Relaxed structures: Im-3m Ta(110) on Fm-3m Cu(110)

9 cells of Ta(110) on 8 of Cu(110), with [1-1-1] along [1-1-2]; the film is strained by +2.2% and +2.2% in the plane and −2.3% along its normal. The learned potential PET-MAD placed the film on the substrate, for up to three pairs of terminations. DFT then relaxed up to 6 Å on each side of the interface, with the rest of the substrate held and the rest of the film rigid, and the same atoms of each slab alone.

The interface (Cu80Ta45), relaxed in r2SCAN+rVV10:
125
Lattice="5.0479 7.1388 0 -5.0479 7.1388 0 0 0 35.84" pbc="T T F"
Cu -1.258 1.783 6.838
Cu -3.782 5.352 6.838
Cu -1.258 5.352 6.838
Cu 1.266 5.352 6.838
Cu -3.782 8.921 6.838
Cu -1.258 8.921 6.838
Cu 1.265 8.921 6.838
Cu -1.258 12.491 6.838
Cu -2.52 3.568 7.973
Cu 0.004 3.568 7.973
Cu -5.044 7.137 7.973
Cu -2.52 7.137 7.973
Cu 0.004 7.137 7.973
Cu 2.528 7.137 7.973
Cu -2.52 10.706 7.973
Cu 0.004 10.706 7.973
Cu -1.257 1.785 9.271
Cu -3.781 5.354 9.271
Cu -1.257 5.354 9.271
Cu 1.267 5.354 9.271
Cu -3.781 8.924 9.271
Cu -1.257 8.924 9.271
Cu 1.267 8.924 9.271
Cu -1.257 12.493 9.271
Cu -2.523 3.569 10.506
Cu 0.001 3.569 10.506
Cu -5.046 7.139 10.506
Cu -2.523 7.139 10.506
Cu 0.001 7.139 10.506
Cu 2.525 7.139 10.506
Cu -2.523 10.708 10.506
Cu 0.001 10.708 10.506
Cu -1.262 1.785 11.744
Cu 1.262 1.785 11.744
Cu -3.786 5.354 11.744
Cu -1.262 5.354 11.744
Cu 1.262 5.354 11.744
Cu 3.786 5.354 11.744
Cu -1.262 8.923 11.744
Cu 1.262 8.924 11.744
Cu -2.53 3.585 12.976
Cu 0.004 3.568 12.974
Cu -2.522 7.141 12.996
Cu 0.001 7.128 12.983
Cu 2.526 7.13 13.019
Cu 5.039 7.131 13.011
Cu -2.517 10.695 13.012
Cu -0.013 10.727 13.021
Cu 1.295 5.344 14.246
Cu -1.266 5.359 14.221
Cu 1.261 8.926 14.179
Cu 3.775 8.919 14.225
Cu 3.763 5.375 14.311
Cu -3.79 8.893 14.252
Cu -1.239 8.895 14.302
Cu 1.229 12.529 14.28
Cu -2.573 3.64 15.44
Cu 0.036 3.589 15.427
Cu -2.539 7.107 15.518
Cu 0.027 7.077 15.472
Cu -2.466 10.636 15.506
Cu -0.052 10.798 15.533
Cu 2.538 7.121 15.624
Cu 5.001 7.112 15.578
Cu 1.167 8.973 16.527
Cu -1.267 1.898 16.62
Cu 1.454 5.229 16.713
Cu -1.252 5.349 16.707
Cu -3.756 8.889 16.741
Cu -1.215 8.787 16.898
Cu 1.119 12.558 16.934
Cu 3.665 5.525 17.833
Cu -2.472 3.625 17.898
Cu -0.001 3.606 17.883
Cu 0.252 6.786 17.931
Cu -2.459 7.027 18.015
Cu -2.553 10.525 17.997
Cu 0.105 10.566 18.004
Cu -0.096 0.405 18.097
Cu 2.329 8.205 18.308
Ta -1.589 5.353 19.887
Ta -0.59 2.211 20.014
Ta 1.122 4.681 19.977
Ta -2.921 8.624 19.971
Ta 0.709 13.142 19.962
Ta -0.128 7.879 20.102
Ta 2.941 6.833 20.201
Ta 1.674 10.093 20.186
Ta -1.165 10.954 20.163
Ta -2.237 6.96 22.219
Ta 0.027 0.599 22.253
Ta 1.65 3.004 22.261
Ta -1.114 3.795 22.255
Ta 0.551 6.184 22.27
Ta 2.266 8.514 22.341
Ta -0.566 9.334 22.336
Ta 1.149 11.719 22.319
Ta 3.375 5.359 22.368
Ta -0.554 2.198 24.554
Ta 1.129 4.577 24.554
Ta -1.676 5.371 24.554
Ta 2.811 6.957 24.554
Ta 0.007 7.75 24.554
Ta -2.797 8.543 24.554
Ta 1.69 10.13 24.554
Ta -1.115 10.923 24.554
Ta 0.568 13.302 24.554
Ta 0.011 0.611 26.873
Ta 1.694 2.991 26.873
Ta -1.11 3.784 26.873
Ta 3.377 5.37 26.873
Ta 0.572 6.164 26.873
Ta -2.232 6.957 26.873
Ta 2.255 8.543 26.873
Ta -0.55 9.336 26.873
Ta 1.133 11.716 26.873
Ta -0.542 2.198 29.021
Ta 1.141 4.577 29.021
Ta -1.663 5.37 29.021
Ta 2.824 6.957 29.021
Ta 0.019 7.75 29.021
Ta -2.785 8.543 29.021
Ta 1.702 10.13 29.021
Ta -1.102 10.923 29.021
Ta 0.58 13.302 29.021

The strained slab of Im-3m Ta(110) alone (Ta45), relaxed in r2SCAN+rVV10:
45
Lattice="5.0479 7.1388 0 -5.0479 7.1388 0 0 0 22.4" pbc="T T F"
Ta -0.55 2.188 6.763
Ta 1.133 4.567 6.763
Ta -1.671 5.361 6.762
Ta 2.815 6.947 6.763
Ta 0.011 7.741 6.763
Ta -2.793 8.533 6.763
Ta 1.694 10.122 6.763
Ta -1.111 10.912 6.763
Ta 0.571 13.292 6.763
Ta 0.01 0.602 8.926
Ta 1.693 2.981 8.926
Ta -1.111 3.775 8.926
Ta 3.376 5.361 8.926
Ta 0.571 6.154 8.926
Ta -2.233 6.947 8.926
Ta 2.254 8.534 8.926
Ta -0.551 9.327 8.926
Ta 1.132 11.707 8.927
Ta -0.551 2.188 11.201
Ta 1.132 4.568 11.201
Ta -1.673 5.361 11.201
Ta 2.814 6.948 11.201
Ta 0.01 7.741 11.201
Ta -2.795 8.534 11.201
Ta 1.692 10.12 11.201
Ta -1.112 10.913 11.201
Ta 0.571 13.293 11.201
Ta 0.014 0.602 13.52
Ta 1.697 2.982 13.52
Ta -1.108 3.775 13.52
Ta 3.379 5.361 13.52
Ta 0.575 6.154 13.52
Ta -2.229 6.947 13.52
Ta 2.258 8.534 13.52
Ta -0.547 9.327 13.52
Ta 1.136 11.707 13.52
Ta -0.539 2.188 15.668
Ta 1.144 4.568 15.668
Ta -1.661 5.361 15.668
Ta 2.826 6.947 15.668
Ta 0.022 7.741 15.668
Ta -2.782 8.534 15.668
Ta 1.705 10.12 15.668
Ta -1.1 10.913 15.668
Ta 0.583 13.293 15.668
